Relaxed structures from a DFT study of the etch step (*O)2Si(OH)2 + HBr(g) → (*O)2SiBr(OH) + H2O(g) (HBr replacing OH) on α-quartz SiO2(0001) with 9.7 geminal silanols per nm²

They can include metastable forms and reference structures, such as a clean host or a free molecule. Learned potentials proposed many of the starting structures, and made any amorphous part.

A slab (BrH29O84Si35), relaxed in r2SCAN+rVV10 with the first 56 atoms held:
149
Lattice="12.8783 0 0 -6.4392 11.153 0 0 0 25" pbc="T T F"
O 4.898 0.035 6
H 0.004 0.703 6.009
O 0.299 1.628 6
H 8.283 2.296 6.009
O 8.578 3.221 6
H 3.683 3.89 6.009
O 3.978 4.815 6
H -0.916 5.483 6.009
O -0.621 6.408 6
H 7.363 7.076 6.009
O 7.658 8.001 6
H 2.764 8.669 6.009
O 3.058 9.595 6
H -1.836 10.263 6.009
H 6.634 0.006 6.192
H 2.035 1.599 6.192
H 10.314 3.192 6.192
H 5.714 4.786 6.192
H 1.115 6.379 6.192
H -3.484 7.972 6.192
H 4.794 9.565 6.192
O 7.541 0.274 6.441
O 2.942 1.867 6.441
O -1.658 3.46 6.441
O 6.621 5.053 6.441
O 2.022 6.647 6.441
O -2.578 8.24 6.441
O 5.701 9.833 6.441
Si 4.106 0.968 7.098
Si -0.493 2.562 7.098
Si 7.786 4.155 7.098
Si 3.187 5.748 7.098
Si -1.413 7.341 7.098
Si 6.866 8.935 7.098
Si 2.267 10.528 7.098
O 9.677 0.513 7.697
O 5.077 2.107 7.697
O 0.478 3.7 7.697
O 8.757 5.293 7.697
O 4.157 6.887 7.697
O -0.442 8.48 7.697
O -5.042 10.073 7.697
O -0.869 1.538 8.291
O 7.41 3.131 8.291
O 2.81 4.724 8.291
O -1.789 6.317 8.291
O 6.49 7.911 8.291
O 1.891 9.504 8.291
O -2.709 11.097 8.291
Si 10.744 0.739 8.89
Si 6.144 2.333 8.89
Si 1.545 3.926 8.89
Si -3.054 5.519 8.89
Si 5.225 7.113 8.89
Si 0.625 8.706 8.89
Si -3.974 10.299 8.89
O 6.605 0.911 9.494
O 2.024 2.518 9.51
O 10.289 4.095 9.481
O 5.695 5.691 9.478
O 1.093 7.285 9.482
O -3.494 8.885 9.493
O 4.802 10.468 9.456
O 10.07 1.565 10.099
O 5.463 3.166 10.094
O 0.856 4.771 10.09
O 9.16 6.361 10.1
O 4.534 7.941 10.087
O -0.052 9.537 10.099
O -4.657 11.138 10.089
Si 1.747 1.472 10.713
Si 10.022 3.063 10.695
Si 5.424 4.662 10.692
Si 0.827 6.263 10.704
Si -3.761 7.854 10.708
Si 4.495 9.443 10.664
Si -0.106 11.03 10.707
O 3.03 9.688 11.286
O 4.879 0.065 11.385
O 0.29 1.681 11.378
O 8.561 3.252 11.358
O 3.976 4.867 11.375
O -0.604 6.503 11.417
O 7.655 8.062 11.37
O 7.466 0.118 11.836
O -1.714 3.308 11.812
O 6.573 4.903 11.801
O 1.983 6.503 11.808
O -2.627 8.1 11.839
O 5.611 9.662 11.81
O 2.88 1.677 11.852
Si 2.354 10.589 12.442
Si 4.169 0.973 12.52
Si -0.419 2.626 12.484
Si 7.863 4.204 12.463
Si 3.272 5.815 12.48
Si -1.33 7.43 12.529
Si 6.918 8.995 12.465
O 9.855 0.533 12.958
O 5.24 2.054 13.047
O 0.655 3.718 12.988
O 8.956 5.281 12.951
O 4.342 6.907 12.985
O -4.927 10.127 12.958
O -0.29 8.528 13.093
O 1.973 9.691 13.724
O 3.705 0.107 13.811
O -0.881 1.804 13.796
O 7.395 3.393 13.777
O 2.814 4.993 13.793
O -1.811 6.581 13.818
O 6.496 8.166 13.787
Si 10.743 0.895 14.267
Si 6.173 2.473 14.305
Si 1.569 4.082 14.279
Si -3.056 5.656 14.27
Si 5.252 7.257 14.281
Si 0.731 8.846 14.317
Si -4.059 10.465 14.28
O 6.962 1.269 15.037
O 2.315 2.843 14.998
O -2.327 4.421 15.014
O 5.998 6 14.976
O 1.425 7.565 15.012
H -3.911 8.225 15.026
O 5.044 10.801 14.985
O -3.564 9.148 15.089
O 1.505 0.297 15.246
H 6.614 0.374 15.241
H 1.898 1.973 15.178
H 10.15 3.545 15.183
H 5.588 5.134 15.176
H 7.892 6.3 15.23
O 8.836 6.551 15.224
H 1.007 6.693 15.174
H 4.639 9.933 15.18
H 0.555 0.088 15.304
H 8.853 1.597 15.263
O 9.81 1.792 15.263
H 4.293 3.19 15.294
O 5.247 3.385 15.3
H -0.311 4.791 15.292
O 0.643 4.984 15.283
H 3.386 7.931 15.315
O 4.337 8.144 15.303
O 0.01 9.839 15.389
H -0.496 9.468 16.136
H -2.787 9 16.497
Br -1.965 8.711 17.695

A slab (BrH29O84Si35), relaxed in r2SCAN+rVV10 with the first 56 atoms held:
149
Lattice="12.8783 0 0 -6.4392 11.153 0 0 0 25" pbc="T T F"
O 4.898 0.035 6
H 0.004 0.703 6.009
O 0.299 1.628 6
H 8.283 2.296 6.009
O 8.578 3.221 6
H 3.683 3.89 6.009
O 3.978 4.815 6
H -0.916 5.483 6.009
O -0.621 6.408 6
H 7.363 7.076 6.009
O 7.658 8.001 6
H 2.764 8.669 6.009
O 3.058 9.595 6
H -1.836 10.263 6.009
H 6.634 0.006 6.192
H 2.035 1.599 6.192
H 10.314 3.192 6.192
H 5.714 4.786 6.192
H 1.115 6.379 6.192
H -3.484 7.972 6.192
H 4.794 9.565 6.192
O 7.541 0.274 6.441
O 2.942 1.867 6.441
O -1.658 3.46 6.441
O 6.621 5.053 6.441
O 2.022 6.647 6.441
O -2.578 8.24 6.441
O 5.701 9.833 6.441
Si 4.106 0.968 7.098
Si -0.493 2.562 7.098
Si 7.786 4.155 7.098
Si 3.187 5.748 7.098
Si -1.413 7.341 7.098
Si 6.866 8.935 7.098
Si 2.267 10.528 7.098
O 9.677 0.513 7.697
O 5.077 2.107 7.697
O 0.478 3.7 7.697
O 8.757 5.293 7.697
O 4.157 6.887 7.697
O -0.442 8.48 7.697
O -5.042 10.073 7.697
O -0.869 1.538 8.291
O 7.41 3.131 8.291
O 2.81 4.724 8.291
O -1.789 6.317 8.291
O 6.49 7.911 8.291
O 1.891 9.504 8.291
O -2.709 11.097 8.291
Si 10.744 0.739 8.89
Si 6.144 2.333 8.89
Si 1.545 3.926 8.89
Si -3.054 5.519 8.89
Si 5.225 7.113 8.89
Si 0.625 8.706 8.89
Si -3.974 10.299 8.89
O 6.617 0.913 9.485
O 2.021 2.508 9.486
O 10.297 4.099 9.483
O 5.696 5.693 9.485
O 1.098 7.286 9.485
O -3.501 8.879 9.485
O 4.777 10.471 9.481
O 10.064 1.572 10.094
O 5.466 3.167 10.096
O 0.865 4.763 10.094
O 9.147 6.354 10.095
O 4.542 7.945 10.093
O -0.051 9.542 10.096
O -4.65 11.136 10.096
Si 1.752 1.477 10.701
Si 10.023 3.067 10.695
Si 5.425 4.661 10.699
Si 0.828 6.256 10.701
Si -3.771 7.848 10.699
Si 4.5 9.44 10.693
Si -0.09 11.037 10.701
O 4.9 0.095 11.381
O 0.298 1.686 11.374
O 8.568 3.275 11.365
O 3.973 4.867 11.375
O -0.622 6.471 11.38
O 7.652 8.056 11.37
O 3.048 9.65 11.365
O 7.493 0.124 11.82
O 2.894 1.713 11.821
O -1.716 3.301 11.818
O 6.567 4.898 11.819
O 1.972 6.492 11.818
O -2.632 8.086 11.821
O 5.64 9.675 11.815
Si 4.188 1.028 12.494
Si -0.413 2.628 12.48
Si 7.867 4.216 12.478
Si 3.267 5.807 12.487
Si -1.333 7.408 12.491
Si 6.939 8.994 12.476
Si 2.351 10.59 12.482
O 9.869 0.524 12.986
O 5.253 2.116 13.02
O 0.648 3.733 12.979
O 8.94 5.309 12.978
O 4.339 6.9 12.992
O -0.271 8.507 13.004
O -4.879 10.1 12.977
O 3.725 0.185 13.793
O -0.852 1.795 13.796
O 7.427 3.384 13.791
O 2.815 4.978 13.798
O -1.784 6.571 13.799
O 6.499 8.169 13.794
O 1.905 9.758 13.793
Si 10.779 0.885 14.279
Si 6.184 2.481 14.298
Si 1.559 4.079 14.276
Si -3.031 5.659 14.277
Si 5.252 7.261 14.283
Si 0.656 8.856 14.289
Si -3.951 10.416 14.266
O 6.934 1.234 15.005
O 2.279 2.812 14.98
O -2.288 4.408 14.982
O 5.998 6.016 14.997
O 1.399 7.6 14.985
O -3.221 9.159 14.964
O 5.089 10.788 14.988
H 6.518 0.376 15.22
H 1.848 1.956 15.151
H 10.181 3.542 15.18
H 5.595 5.144 15.186
H 0.986 6.735 15.182
H -3.632 8.293 15.161
H 4.677 9.921 15.178
O 1.558 0.134 15.312
H 8.898 1.576 15.285
O 9.852 1.773 15.291
O 5.289 3.406 15.307
H -0.314 4.781 15.284
O 0.64 4.977 15.289
H 7.962 6.35 15.28
O 8.917 6.547 15.288
H 3.377 7.967 15.287
O 4.331 8.164 15.29
O -0.237 9.761 15.315
H -5.839 11.095 15.288
H 4.356 3.155 15.405
H -1.19 9.575 15.358
H 2.804 0.429 16.942
Br 4.085 0.695 17.516

A slab (BrH29O84Si35), relaxed in r2SCAN+rVV10 with the first 56 atoms held:
149
Lattice="12.8783 0 0 -6.4392 11.153 0 0 0 25" pbc="T T F"
O 4.898 0.035 6
H 0.004 0.703 6.009
O 0.299 1.628 6
H 8.283 2.296 6.009
O 8.578 3.221 6
H 3.683 3.89 6.009
O 3.978 4.815 6
H -0.916 5.483 6.009
O -0.621 6.408 6
H 7.363 7.076 6.009
O 7.658 8.001 6
H 2.764 8.669 6.009
O 3.058 9.595 6
H -1.836 10.263 6.009
H 6.634 0.006 6.192
H 2.035 1.599 6.192
H 10.314 3.192 6.192
H 5.714 4.786 6.192
H 1.115 6.379 6.192
H -3.484 7.972 6.192
H 4.794 9.565 6.192
O 7.541 0.274 6.441
O 2.942 1.867 6.441
O -1.658 3.46 6.441
O 6.621 5.053 6.441
O 2.022 6.647 6.441
O -2.578 8.24 6.441
O 5.701 9.833 6.441
Si 4.106 0.968 7.098
Si -0.493 2.562 7.098
Si 7.786 4.155 7.098
Si 3.187 5.748 7.098
Si -1.413 7.341 7.098
Si 6.866 8.935 7.098
Si 2.267 10.528 7.098
O 9.677 0.513 7.697
O 5.077 2.107 7.697
O 0.478 3.7 7.697
O 8.757 5.293 7.697
O 4.157 6.887 7.697
O -0.442 8.48 7.697
O -5.042 10.073 7.697
O -0.869 1.538 8.291
O 7.41 3.131 8.291
O 2.81 4.724 8.291
O -1.789 6.317 8.291
O 6.49 7.911 8.291
O 1.891 9.504 8.291
O -2.709 11.097 8.291
Si 10.744 0.739 8.89
Si 6.144 2.333 8.89
Si 1.545 3.926 8.89
Si -3.054 5.519 8.89
Si 5.225 7.113 8.89
Si 0.625 8.706 8.89
Si -3.974 10.299 8.89
O 6.618 0.913 9.485
O 2.02 2.508 9.486
O 10.299 4.098 9.481
O 5.696 5.693 9.486
O 1.097 7.287 9.487
O -3.501 8.879 9.485
O 4.777 10.471 9.481
O 10.064 1.572 10.094
O 5.466 3.167 10.096
O 0.865 4.763 10.094
O 9.147 6.353 10.096
O 4.542 7.945 10.093
O -0.052 9.543 10.096
O -4.65 11.136 10.096
Si 1.752 1.477 10.701
Si 10.023 3.067 10.693
Si 5.424 4.661 10.699
Si 0.828 6.256 10.702
Si -3.771 7.848 10.698
Si 4.5 9.44 10.693
Si -0.09 11.037 10.701
O 4.9 0.097 11.382
O 0.298 1.686 11.374
O 8.568 3.278 11.361
O 3.972 4.866 11.375
O -0.622 6.47 11.381
O 7.652 8.054 11.369
O 3.048 9.65 11.366
O 7.492 0.123 11.82
O 2.894 1.714 11.822
O -1.717 3.3 11.817
O 6.565 4.898 11.82
O 1.972 6.49 11.821
O -2.631 8.086 11.82
O 5.64 9.674 11.814
Si 4.188 1.03 12.495
Si -0.414 2.628 12.48
Si 7.868 4.216 12.477
Si 3.267 5.804 12.489
Si -1.333 7.407 12.491
Si 6.939 8.994 12.475
Si 2.35 10.59 12.483
O 9.867 0.525 12.987
O 5.251 2.119 13.023
O 0.646 3.734 12.979
O 8.939 5.311 12.977
O 4.339 6.896 12.995
O -0.271 8.505 13.004
O -4.878 10.099 12.975
O 3.723 0.185 13.793
O -0.854 1.796 13.796
O 7.431 3.381 13.788
O 2.815 4.973 13.8
O -1.786 6.572 13.799
O 6.499 8.169 13.792
O 1.905 9.757 13.793
Si 10.778 0.884 14.28
Si 6.187 2.481 14.298
Si 1.556 4.077 14.278
Si -3.034 5.661 14.277
Si 5.253 7.26 14.285
Si 0.656 8.856 14.289
Si -3.953 10.417 14.266
O 6.933 1.233 15.005
O 2.268 2.809 14.985
O -2.29 4.409 14.982
O 5.999 6.019 15.002
O 1.398 7.601 14.989
O -3.221 9.162 14.966
O 5.09 10.788 14.986
H 1.836 1.953 15.149
H 6.513 0.375 15.221
H 10.179 3.544 15.179
H 5.6 5.143 15.187
H 0.986 6.735 15.183
H -3.632 8.296 15.166
H 4.678 9.921 15.177
O 1.551 0.132 15.308
H 8.898 1.575 15.287
O 9.853 1.77 15.296
O 5.302 3.415 15.308
H -0.316 4.786 15.281
O 0.638 4.981 15.287
H 7.958 6.351 15.279
O 8.913 6.546 15.291
H 3.378 7.97 15.285
O 4.332 8.165 15.289
H -1.194 9.576 15.349
O -0.241 9.761 15.313
H -5.846 11.094 15.279
H 4.377 3.153 15.436
H 2.81 0.487 16.911
Br 4.104 0.774 17.45

A slab (BrH29O84Si35), relaxed in r2SCAN+rVV10 with the first 56 atoms held:
149
Lattice="12.8783 0 0 -6.4392 11.153 0 0 0 25" pbc="T T F"
O 4.898 0.035 6
H 0.004 0.703 6.009
O 0.299 1.628 6
H 8.283 2.296 6.009
O 8.578 3.221 6
H 3.683 3.89 6.009
O 3.978 4.815 6
H -0.916 5.483 6.009
O -0.621 6.408 6
H 7.363 7.076 6.009
O 7.658 8.001 6
H 2.764 8.669 6.009
O 3.058 9.595 6
H -1.836 10.263 6.009
H 6.634 0.006 6.192
H 2.035 1.599 6.192
H 10.314 3.192 6.192
H 5.714 4.786 6.192
H 1.115 6.379 6.192
H -3.484 7.972 6.192
H 4.794 9.565 6.192
O 7.541 0.274 6.441
O 2.942 1.867 6.441
O -1.658 3.46 6.441
O 6.621 5.053 6.441
O 2.022 6.647 6.441
O -2.578 8.24 6.441
O 5.701 9.833 6.441
Si 4.106 0.968 7.098
Si -0.493 2.562 7.098
Si 7.786 4.155 7.098
Si 3.187 5.748 7.098
Si -1.413 7.341 7.098
Si 6.866 8.935 7.098
Si 2.267 10.528 7.098
O 9.677 0.513 7.697
O 5.077 2.107 7.697
O 0.478 3.7 7.697
O 8.757 5.293 7.697
O 4.157 6.887 7.697
O -0.442 8.48 7.697
O -5.042 10.073 7.697
O -0.869 1.538 8.291
O 7.41 3.131 8.291
O 2.81 4.724 8.291
O -1.789 6.317 8.291
O 6.49 7.911 8.291
O 1.891 9.504 8.291
O -2.709 11.097 8.291
Si 10.744 0.739 8.89
Si 6.144 2.333 8.89
Si 1.545 3.926 8.89
Si -3.054 5.519 8.89
Si 5.225 7.113 8.89
Si 0.625 8.706 8.89
Si -3.974 10.299 8.89
O 6.611 0.913 9.489
O 2.02 2.507 9.484
O 10.296 4.098 9.482
O 5.699 5.694 9.485
O 1.098 7.286 9.483
O -3.501 8.88 9.485
O 4.777 10.472 9.483
O 10.065 1.573 10.095
O 5.467 3.169 10.095
O 0.868 4.761 10.095
O 9.148 6.353 10.096
O 4.545 7.947 10.094
O -0.051 9.541 10.097
O -4.653 11.135 10.095
Si 1.751 1.476 10.699
Si 10.025 3.068 10.696
Si 5.429 4.663 10.699
Si 0.83 6.256 10.699
Si -3.769 7.847 10.699
Si 4.506 9.441 10.697
Si -0.091 11.034 10.705
O 4.9 0.084 11.393
O 0.301 1.69 11.377
O 8.573 3.276 11.372
O 3.977 4.872 11.376
O -0.621 6.466 11.375
O 7.655 8.051 11.371
O 3.056 9.649 11.376
O 7.497 0.123 11.817
O 2.896 1.711 11.816
O -1.711 3.306 11.815
O 6.571 4.899 11.819
O 1.975 6.496 11.815
O -2.628 8.085 11.819
O 5.652 9.678 11.813
Si 4.187 1.031 12.495
Si -0.409 2.635 12.481
Si 7.87 4.218 12.484
Si 3.272 5.816 12.484
Si -1.328 7.405 12.486
Si 6.948 8.994 12.477
Si 2.354 10.594 12.486
O 9.868 0.531 12.989
O 5.256 2.124 13.003
O 0.651 3.741 12.98
O 8.94 5.312 12.987
O 4.342 6.91 12.989
O -0.26 8.501 12.991
O -4.858 10.091 12.975
O 3.722 0.208 13.809
O -0.851 1.805 13.797
O 7.423 3.388 13.796
O 2.82 4.988 13.797
O -1.778 6.574 13.797
O 6.503 8.173 13.796
O 1.901 9.766 13.798
Si 10.781 0.893 14.281
Si 6.175 2.484 14.291
Si 1.566 4.087 14.275
Si -3.027 5.667 14.282
Si 5.253 7.267 14.284
Si 0.653 8.858 14.284
Si -3.95 10.426 14.274
O 6.916 1.234 14.999
O 2.306 2.817 14.956
O -2.287 4.416 14.992
O 5.995 6.019 14.994
O 1.396 7.608 14.991
O -3.198 9.181 14.977
O 5.099 10.795 14.978
H 6.506 0.368 15.195
H 1.86 1.986 15.19
H 10.182 3.552 15.192
H 5.587 5.151 15.19
H 0.985 6.744 15.192
H -3.606 8.314 15.18
H 4.687 9.931 15.183
H -5.872 11.096 15.23
O 1.527 0.121 15.303
H 8.902 1.579 15.294
O 9.856 1.778 15.296
H 4.311 3.187 15.319
O 5.262 3.392 15.298
H -0.301 4.773 15.307
O 0.651 4.975 15.296
H 7.975 6.37 15.29
O 8.929 6.567 15.289
H 3.381 7.976 15.293
O 4.334 8.172 15.289
H -1.22 9.555 15.296
O -0.268 9.757 15.293
H 1.741 0.588 17.209
Br 1.764 1.266 18.47

A slab (BrH27O83Si35), relaxed in r2SCAN+rVV10 with the first 56 atoms held:
146
Lattice="12.8783 0 0 -6.4392 11.153 0 0 0 25" pbc="T T F"
O 4.898 0.035 6
H 0.004 0.703 6.009
O 0.299 1.628 6
H 8.283 2.296 6.009
O 8.578 3.221 6
H 3.683 3.89 6.009
O 3.978 4.815 6
H -0.916 5.483 6.009
O -0.621 6.408 6
H 7.363 7.076 6.009
O 7.658 8.001 6
H 2.764 8.669 6.009
O 3.058 9.595 6
H -1.836 10.263 6.009
H 6.634 0.006 6.192
H 2.035 1.599 6.192
H 10.314 3.192 6.192
H 5.714 4.786 6.192
H 1.115 6.379 6.192
H -3.484 7.972 6.192
H 4.794 9.565 6.192
O 7.541 0.274 6.441
O 2.942 1.867 6.441
O -1.658 3.46 6.441
O 6.621 5.053 6.441
O 2.022 6.647 6.441
O -2.578 8.24 6.441
O 5.701 9.833 6.441
Si 4.106 0.968 7.098
Si -0.493 2.562 7.098
Si 7.786 4.155 7.098
Si 3.187 5.748 7.098
Si -1.413 7.341 7.098
Si 6.866 8.935 7.098
Si 2.267 10.528 7.098
O 9.677 0.513 7.697
O 5.077 2.107 7.697
O 0.478 3.7 7.697
O 8.757 5.293 7.697
O 4.157 6.887 7.697
O -0.442 8.48 7.697
O -5.042 10.073 7.697
O -0.869 1.538 8.291
O 7.41 3.131 8.291
O 2.81 4.724 8.291
O -1.789 6.317 8.291
O 6.49 7.911 8.291
O 1.891 9.504 8.291
O -2.709 11.097 8.291
Si 10.744 0.739 8.89
Si 6.144 2.333 8.89
Si 1.545 3.926 8.89
Si -3.054 5.519 8.89
Si 5.225 7.113 8.89
Si 0.625 8.706 8.89
Si -3.974 10.299 8.89
O 6.602 0.912 9.496
O 2.027 2.51 9.486
O 10.294 4.097 9.479
O 5.701 5.69 9.471
O 1.073 7.28 9.487
O -3.492 8.884 9.492
O 4.791 10.47 9.472
O 10.069 1.568 10.097
O 5.467 3.169 10.096
O 0.864 4.762 10.098
O 9.153 6.36 10.096
O 4.546 7.943 10.095
O -0.054 9.538 10.098
O -4.649 11.136 10.096
Si 1.753 1.478 10.697
Si 10.033 3.066 10.696
Si 5.438 4.667 10.691
Si 0.82 6.255 10.71
Si -3.755 7.852 10.707
Si 4.51 9.442 10.685
Si -0.103 11.028 10.707
O 3.048 9.663 11.333
O 4.886 0.065 11.397
O 0.303 1.685 11.371
O 8.577 3.26 11.366
O 3.99 4.882 11.372
O -0.609 6.456 11.438
O 7.67 8.072 11.38
O 7.475 0.107 11.83
O 2.896 1.709 11.822
O -1.692 3.31 11.8
O 6.59 4.912 11.795
O 1.986 6.513 11.799
O -2.614 8.083 11.829
O 5.642 9.672 11.816
Si 4.185 1.02 12.495
Si -0.404 2.627 12.484
Si 7.88 4.221 12.467
Si 3.284 5.84 12.468
Si -1.348 7.385 12.543
Si 6.937 8.991 12.486
Si 2.35 10.58 12.463
O 9.848 0.527 12.974
O 5.267 2.089 13.016
O 0.686 3.699 12.994
O 8.975 5.295 12.957
O 4.346 6.94 12.972
O -4.893 10.114 12.997
O -0.3 8.49 13.084
O 3.692 0.202 13.816
O -0.864 1.769 13.771
O 7.413 3.404 13.778
O 2.831 5.022 13.784
O -1.842 6.571 13.847
O 6.506 8.159 13.795
O 1.94 9.713 13.761
Si 10.768 0.867 14.262
Si 6.188 2.487 14.293
Si 1.587 4.118 14.277
Si -2.985 5.503 14.288
Si 5.256 7.255 14.28
Si 0.697 8.842 14.312
Si -4.09 10.608 14.3
O -2.056 4.254 14.761
O 6.971 1.266 15.009
O 2.345 2.906 15.035
O 5.973 5.985 14.967
O 1.413 7.588 15.03
O 5.096 10.77 14.952
H 10.401 3.454 15.131
H 0.457 0.183 15.215
O 1.403 0.435 15.184
H 6.6 0.383 15.21
H 1.889 2.061 15.226
H -0.319 4.793 15.199
H 5.557 5.123 15.167
H 1.003 6.709 15.185
H 4.698 9.904 15.175
H 8.904 1.598 15.286
O 9.869 1.737 15.308
H 4.29 3.181 15.279
O 5.248 3.367 15.298
O 0.633 5.016 15.254
H 8 6.074 15.347
H 3.394 7.952 15.314
O 4.346 8.155 15.3
O -0.108 9.819 15.355
O 8.942 5.925 15.517
H -1.032 9.595 15.54
Br -3.432 8.977 15.622

A slab (BrH27O83Si35), relaxed in r2SCAN+rVV10 with the first 56 atoms held:
146
Lattice="12.8783 0 0 -6.4392 11.153 0 0 0 25" pbc="T T F"
O 4.898 0.035 6
H 0.004 0.703 6.009
O 0.299 1.628 6
H 8.283 2.296 6.009
O 8.578 3.221 6
H 3.683 3.89 6.009
O 3.978 4.815 6
H -0.916 5.483 6.009
O -0.621 6.408 6
H 7.363 7.076 6.009
O 7.658 8.001 6
H 2.764 8.669 6.009
O 3.058 9.595 6
H -1.836 10.263 6.009
H 6.634 0.006 6.192
H 2.035 1.599 6.192
H 10.314 3.192 6.192
H 5.714 4.786 6.192
H 1.115 6.379 6.192
H -3.484 7.972 6.192
H 4.794 9.565 6.192
O 7.541 0.274 6.441
O 2.942 1.867 6.441
O -1.658 3.46 6.441
O 6.621 5.053 6.441
O 2.022 6.647 6.441
O -2.578 8.24 6.441
O 5.701 9.833 6.441
Si 4.106 0.968 7.098
Si -0.493 2.562 7.098
Si 7.786 4.155 7.098
Si 3.187 5.748 7.098
Si -1.413 7.341 7.098
Si 6.866 8.935 7.098
Si 2.267 10.528 7.098
O 9.677 0.513 7.697
O 5.077 2.107 7.697
O 0.478 3.7 7.697
O 8.757 5.293 7.697
O 4.157 6.887 7.697
O -0.442 8.48 7.697
O -5.042 10.073 7.697
O -0.869 1.538 8.291
O 7.41 3.131 8.291
O 2.81 4.724 8.291
O -1.789 6.317 8.291
O 6.49 7.911 8.291
O 1.891 9.504 8.291
O -2.709 11.097 8.291
Si 10.744 0.739 8.89
Si 6.144 2.333 8.89
Si 1.545 3.926 8.89
Si -3.054 5.519 8.89
Si 5.225 7.113 8.89
Si 0.625 8.706 8.89
Si -3.974 10.299 8.89
O 6.597 0.902 9.474
O 2.021 2.508 9.493
O 10.306 4.106 9.495
O 5.703 5.694 9.484
O 1.112 7.286 9.469
O -3.509 8.882 9.496
O 4.791 10.475 9.481
O 10.064 1.574 10.088
O 5.465 3.167 10.096
O 0.88 4.763 10.1
O 9.134 6.359 10.091
O 4.551 7.952 10.098
O -0.075 9.528 10.089
O -4.65 11.135 10.097
Si 1.739 1.475 10.702
Si 10.024 3.064 10.698
Si 5.431 4.663 10.698
Si 0.846 6.263 10.689
Si -3.775 7.848 10.71
Si 4.514 9.45 10.698
Si -0.127 11.025 10.684
O 8.558 3.266 11.341
O 4.856 0.081 11.357
O 0.283 1.682 11.367
O 3.981 4.885 11.372
O -0.609 6.471 11.354
O 7.67 8.076 11.422
O 3.058 9.682 11.357
O 7.441 0.109 11.806
O 2.866 1.701 11.845
O -1.725 3.288 11.836
O 6.571 4.887 11.82
O 1.989 6.521 11.803
O -2.621 8.071 11.821
O 5.655 9.688 11.821
Si 4.169 1.011 12.487
Si -0.431 2.59 12.498
Si 7.864 4.187 12.474
Si 3.281 5.836 12.479
Si -1.319 7.389 12.478
Si 6.923 8.997 12.528
Si 2.324 10.615 12.455
O 9.763 0.64 12.919
O 5.24 2.088 13.015
O 0.631 3.683 13.026
O 8.955 5.261 12.979
O 4.357 6.91 13.012
O -0.266 8.49 12.996
O -4.898 10.108 13.072
O 3.739 0.152 13.801
O -0.883 1.713 13.782
O 7.433 3.324 13.77
O 2.802 4.99 13.769
O -1.743 6.505 13.764
O 6.48 8.167 13.833
O 1.9 9.768 13.761
Si 10.689 0.865 14.228
Si 6.187 2.435 14.287
Si 1.564 4.097 14.282
Si -2.991 5.604 14.256
Si 5.303 7.16 14.317
Si 0.681 8.844 14.266
Si -3.838 10.274 14.275
O 4.677 10.557 14.749
O 6.193 5.893 14.82
O -3.032 8.977 14.782
O 6.928 1.186 14.998
O 2.359 2.872 14.998
O -2.248 4.36 14.973
O 1.425 7.588 14.956
H -3.467 8.137 15.067
H 6.525 0.315 15.188
H 10.218 3.496 15.179
H 5.772 5.076 15.151
H 8.012 6.329 15.224
H 1 6.739 15.18
O 9.862 1.771 15.315
H 4.335 3.2 15.294
O 5.297 3.34 15.317
H -0.32 4.776 15.27
O 0.636 4.961 15.311
O 8.973 6.504 15.276
H -1.177 9.492 15.294
O -0.233 9.725 15.304
H 8.909 1.571 15.36
H 1.892 2.137 15.419
H 3.452 7.832 15.359
O 4.4 7.723 15.531
H 4.915 10.333 15.649
Br -4.928 11.066 16.058
